Relaxed structures from a DFT study of C on O's site next to Zn on Ga's site in Ga2O3 (C2/m); at a 4-fold site of Ga and a 3-fold site of O

They can include metastable forms, forms that only their symmetry keeps from distorting, and reference structures, such as a clean host or a free molecule. Many lattices were held, and may come from another functional. Learned potentials proposed many of the starting structures, and made any amorphous part.

A supercell with the defect (1 C, 31 Ga, 47 O and 1 Zn atoms, charge +3), relaxed in r2SCAN:
80
Lattice="-7.5171 -1.5199 5.6388 -6.1283 7.5996 -0.0022 -4.7395 -7.5996 -5.6432" pbc="T T T"
O -8.804 -3.036 -5.316
Ga -6.965 -6.072 -4.574
Ga -6.944 -3.004 -4.561
O -5.07 -6.11 -4.288
O -11.178 -1.552 -4.289
Ga -10.171 -3.068 -4.04
Ga -10.203 -0.034 -3.975
O -7.309 -4.522 -3.459
O -7.339 -7.582 -3.416
O -7.314 -1.454 -3.411
O -9.485 2.776 -2.502
O -9.708 -3.053 -2.264
C -8.401 2.069 -2.303
O -9.663 -6.098 -2.235
O -3.519 -1.523 -2.193
O -9.856 0.002 -2.17
Ga -6.853 -4.441 -1.696
Ga -12.941 -3.044 -1.661
Ga -6.772 -1.338 -1.641
Ga -13.025 -0.004 -1.649
O -11.961 -4.585 -1.456
O -5.787 -2.96 -1.422
O -5.735 0.141 -1.363
O -12.084 1.572 -1.374
O -11.997 -1.505 -1.323
Zn -6.07 2 -1.34
Ga -10.078 -7.604 -1.065
Ga -10.056 -4.555 -1.121
Ga -10.053 -1.572 -1.077
Ga -3.872 0.018 -1.052
O -8.21 1.698 -1.082
Ga -3.94 -2.902 -0.933
Ga -10.322 1.374 -0.876
O -8.172 -4.503 -0.386
O -14.291 -3.062 -0.367
O -8.161 -1.46 -0.358
O -8.184 4.5 -0.395
O -2.039 -0.009 -0.322
O -14.298 0.004 -0.237
O -10.212 -6.057 0.253
O -10.226 -3.031 0.331
O -4.083 1.574 0.343
O -10.232 2.991 0.258
O -16.343 -1.487 0.392
O -4.082 -1.501 0.401
O -10.2 -0.004 0.423
Ga -14.436 -1.618 0.936
Ga -14.452 1.63 0.935
Ga -8.344 -3.066 1.069
Ga -8.347 3.161 1.071
Ga -8.33 6.12 1.073
Ga -8.333 -0.156 1.156
O -6.421 3.001 1.197
O -6.414 -3.039 1.345
O -6.436 -0.014 1.346
Ga -11.657 -6.087 1.362
O -12.551 -4.528 1.401
O -12.588 -1.511 1.438
O -12.582 1.501 1.414
Ga -11.574 3.038 1.64
Ga -11.522 -3.021 1.68
Ga -5.429 -1.523 1.694
Ga -11.578 -0.012 1.708
Ga -5.422 1.495 1.655
O -8.623 1.526 2.037
O -8.664 -4.584 2.215
O -8.724 4.594 2.218
O -8.734 -1.6 2.263
O -15.091 0.257 2.421
O -11.003 0.054 3.441
O -11.02 3.048 3.388
O -11.054 6.085 3.457
Ga -8.214 1.491 3.873
Ga -8.212 -1.61 4.033
Ga -14.166 2.833 3.996
O -7.241 -0.036 4.212
O -13.326 4.479 4.268
Ga -11.268 1.584 4.601
Ga -11.442 4.556 4.571
O -9.466 1.539 5.272

A supercell with the defect (1 C, 31 Ga, 47 O and 1 Zn atoms, charge +3), relaxed in HSE06:
80
Lattice="-7.5171 -1.5199 5.6388 -6.1283 7.5996 -0.0022 -4.7395 -7.5996 -5.6432" pbc="T T T"
O -8.799 -3.039 -5.305
Ga -6.961 -6.074 -4.566
Ga -6.938 -3.005 -4.552
O -5.063 -6.108 -4.304
O -11.171 -1.546 -4.292
Ga -10.177 -3.064 -4.044
Ga -10.205 -0.029 -3.972
O -7.276 -4.523 -3.454
O -7.31 -7.581 -3.407
O -7.284 -1.456 -3.41
O -9.491 2.778 -2.525
O -9.726 -3.055 -2.267
C -8.417 2.078 -2.316
O -9.687 -6.1 -2.246
O -3.54 -1.52 -2.191
O -9.88 -0.005 -2.166
Ga -6.838 -4.449 -1.691
Ga -12.934 -3.046 -1.654
Ga -6.77 -1.349 -1.637
Ga -13.008 -0.007 -1.643
O -11.961 -4.583 -1.447
O -5.786 -2.966 -1.413
O -12.074 1.568 -1.368
Zn -6.082 1.975 -1.371
O -11.999 -1.511 -1.314
O -5.734 0.118 -1.344
Ga -10.079 -7.606 -1.072
Ga -10.053 -4.559 -1.133
Ga -10.052 -1.578 -1.08
Ga -3.874 0.021 -1.052
O -8.24 1.699 -1.102
Ga -3.943 -2.889 -0.919
Ga -10.319 1.368 -0.862
O -8.172 -4.506 -0.399
O -14.294 -3.063 -0.375
O -8.162 -1.455 -0.36
O -8.194 4.495 -0.395
O -2.045 -0.01 -0.329
O -14.296 0.001 -0.248
O -10.21 -6.059 0.246
O -10.221 -3.026 0.342
O -10.234 2.988 0.273
O -16.339 -1.489 0.404
O -4.078 -1.504 0.421
O -10.197 0.003 0.44
O -4.076 1.579 0.353
Ga -14.432 -1.627 0.924
Ga -14.45 1.634 0.926
Ga -8.344 -3.065 1.073
Ga -8.346 3.168 1.08
Ga -8.325 6.124 1.082
Ga -8.328 -0.159 1.167
O -6.421 3.007 1.207
Ga -11.656 -6.087 1.345
O -6.412 -3.039 1.344
O -12.541 -4.53 1.39
O -12.584 -1.511 1.435
O -6.432 -0.015 1.35
O -12.581 1.5 1.401
Ga -5.43 1.499 1.645
Ga -11.586 3.036 1.642
Ga -11.526 -3.022 1.681
Ga -5.437 -1.524 1.695
Ga -11.586 -0.01 1.704
O -8.6 1.527 2.043
O -8.642 -4.583 2.208
O -8.698 4.596 2.226
O -8.712 -1.599 2.27
O -15.094 0.272 2.423
O -11.053 0.061 3.445
O -11.051 3.046 3.391
O -11.08 6.08 3.458
Ga -8.197 1.493 3.875
Ga -8.209 -1.61 4.041
Ga -14.169 2.834 3.996
O -7.243 -0.038 4.215
O -13.336 4.479 4.277
Ga -11.252 1.589 4.608
Ga -11.453 4.553 4.571
O -9.46 1.539 5.26

A supercell with the defect (1 C, 31 Ga, 47 O and 1 Zn atoms, charge +3), relaxed in PBEsol:
80
Lattice="-7.5171 -1.5199 5.6388 -6.1283 7.5996 -0.0022 -4.7395 -7.5996 -5.6432" pbc="T T T"
O -8.806 -3.035 -5.315
Ga -6.966 -6.071 -4.568
Ga -6.945 -3.003 -4.555
O -5.07 -6.108 -4.291
O -11.176 -1.548 -4.289
Ga -10.176 -3.067 -4.042
Ga -10.203 -0.029 -3.973
O -7.315 -4.52 -3.456
O -7.345 -7.582 -3.414
O -7.317 -1.45 -3.409
O -9.489 2.782 -2.507
O -9.703 -3.053 -2.267
C -8.401 2.072 -2.306
O -9.659 -6.099 -2.24
O -3.51 -1.526 -2.193
O -9.853 0.006 -2.167
Ga -6.85 -4.439 -1.696
Ga -12.94 -3.044 -1.661
Ga -13.02 -0.005 -1.651
Ga -6.77 -1.333 -1.641
O -11.963 -4.585 -1.46
O -5.79 -2.956 -1.423
O -5.732 0.145 -1.362
O -12.085 1.573 -1.373
O -11.997 -1.507 -1.323
Zn -6.068 2.002 -1.337
Ga -10.081 -7.605 -1.071
Ga -10.057 -4.556 -1.128
Ga -10.053 -1.572 -1.08
Ga -3.87 0.017 -1.056
O -8.206 1.701 -1.08
Ga -3.943 -2.902 -0.932
Ga -10.326 1.374 -0.87
O -8.172 -4.502 -0.388
O -14.293 -3.062 -0.367
O -8.159 -1.456 -0.357
O -8.185 4.496 -0.392
O -2.039 -0.012 -0.32
O -14.296 0.003 -0.24
O -10.212 -6.058 0.245
O -10.226 -3.032 0.33
O -4.082 1.572 0.345
O -10.236 2.991 0.262
O -16.344 -1.485 0.393
O -4.082 -1.502 0.404
O -10.2 -0.007 0.425
Ga -14.433 -1.617 0.934
Ga -14.449 1.629 0.933
Ga -8.343 -3.067 1.071
Ga -8.348 3.16 1.075
Ga -8.329 6.12 1.078
Ga -8.333 -0.158 1.164
O -6.419 3.001 1.185
O -6.413 -3.039 1.344
O -6.435 -0.017 1.344
Ga -11.657 -6.086 1.355
O -12.55 -4.529 1.4
O -12.584 -1.513 1.439
O -12.58 1.499 1.417
Ga -11.581 3.037 1.646
Ga -11.522 -3.023 1.681
Ga -5.43 -1.524 1.696
Ga -11.579 -0.013 1.713
Ga -5.426 1.495 1.653
O -8.627 1.525 2.039
O -8.664 -4.587 2.213
O -8.73 4.593 2.219
O -8.742 -1.603 2.265
O -15.082 0.26 2.415
O -10.99 0.052 3.441
O -11.018 3.047 3.391
O -11.05 6.083 3.458
Ga -8.214 1.491 3.874
Ga -8.213 -1.612 4.033
Ga -14.169 2.83 3.993
O -7.244 -0.039 4.208
O -13.331 4.476 4.268
Ga -11.269 1.582 4.6
Ga -11.448 4.555 4.57
O -9.468 1.54 5.274

A supercell with the defect (1 C, 31 Ga, 47 O and 1 Zn atoms, charge +3), relaxed in RPBE:
80
Lattice="-7.5171 -1.5199 5.6388 -6.1283 7.5996 -0.0022 -4.7395 -7.5996 -5.6432" pbc="T T T"
O -8.821 -3.027 -5.333
Ga -6.981 -6.069 -4.572
Ga -6.963 -2.999 -4.552
O -5.085 -6.108 -4.26
O -11.186 -1.555 -4.278
Ga -10.172 -3.073 -4.039
Ga -10.205 -0.035 -3.974
O -7.38 -4.519 -3.458
O -7.405 -7.587 -3.425
O -7.379 -1.446 -3.399
O -9.473 2.787 -2.469
O -9.662 -3.052 -2.272
C -8.384 2.058 -2.275
O -9.608 -6.095 -2.228
O -3.456 -1.536 -2.211
O -9.81 0.015 -2.175
Ga -6.869 -4.431 -1.706
Ga -12.949 -3.043 -1.672
Ga -13.054 -0.01 -1.664
Ga -6.774 -1.331 -1.644
O -11.959 -4.587 -1.486
O -5.785 -2.958 -1.447
O -5.72 0.143 -1.399
O -12.107 1.57 -1.393
O -11.998 -1.5 -1.344
Zn -6.044 2.01 -1.293
Ga -10.08 -7.6 -1.066
Ga -10.055 -4.549 -1.123
Ga -10.049 -1.567 -1.089
Ga -3.858 0.007 -1.072
Ga -3.926 -2.923 -0.967
O -8.169 1.698 -1.045
Ga -10.349 1.373 -0.886
O -8.165 -4.496 -0.371
O -14.281 -3.055 -0.353
O -8.153 -1.461 -0.353
O -8.161 4.501 -0.397
O -2.026 -0.009 -0.316
O -14.293 0.008 -0.219
O -10.243 2.991 0.238
O -10.224 -6.055 0.258
O -10.239 -3.037 0.316
O -4.1 1.57 0.325
O -16.358 -1.48 0.381
O -4.091 -1.508 0.373
O -10.216 -0.016 0.407
Ga -14.45 1.631 0.948
Ga -14.447 -1.604 0.964
Ga -8.349 -3.065 1.08
Ga -8.352 3.153 1.063
Ga -8.34 6.111 1.069
Ga -8.339 -0.15 1.153
O -6.419 2.99 1.179
O -6.436 -0.009 1.336
Ga -11.664 -6.086 1.375
O -12.565 -4.529 1.42
O -6.416 -3.033 1.351
O -12.591 -1.513 1.449
O -12.58 1.506 1.443
Ga -11.564 3.046 1.642
Ga -11.521 -3.023 1.677
Ga -5.417 -1.517 1.691
Ga -11.574 -0.014 1.72
Ga -5.409 1.492 1.673
O -8.668 1.526 2.031
O -8.702 -4.589 2.231
O -8.776 4.586 2.212
O -8.784 -1.596 2.26
O -15.091 0.228 2.427
O -10.925 0.052 3.431
O -10.955 3.058 3.377
O -10.999 6.097 3.449
Ga -8.235 1.492 3.866
Ga -8.217 -1.612 4.021
Ga -14.139 2.824 3.994
O -7.241 -0.033 4.193
O -13.312 4.485 4.247
Ga -11.276 1.592 4.579
Ga -11.429 4.568 4.561
O -9.465 1.544 5.286
